Relaxed crystal structures

V6MnGe (P4/mmm), relaxed in r2SCAN:
{"group": "P4/mmm", "cell": {"a": 4.202, "c": 5.925}, "sites": [["V", "1a", 0, 0, 0], ["V", "1d", 0.5, 0.5, 0.5], ["V", "4i", 0, 0.5, 0.2623], ["Mn", "1b", 0, 0, 0.5], ["Ge", "1c", 0.5, 0.5, 0]]}

Ta3FeRu2 (Cmmm), relaxed in r2SCAN:
{"group": "Cmmm", "cell": {"a": 4.45, "b": 13.373, "c": 3.097}, "sites": [["Ta", "2a", 0, 0, 0], ["Ta", "4i", 0, 0.3394, 0], ["Fe", "2c", 0.5, 0, 0.5], ["Ru", "4j", 0, 0.1694, 0.5]]}
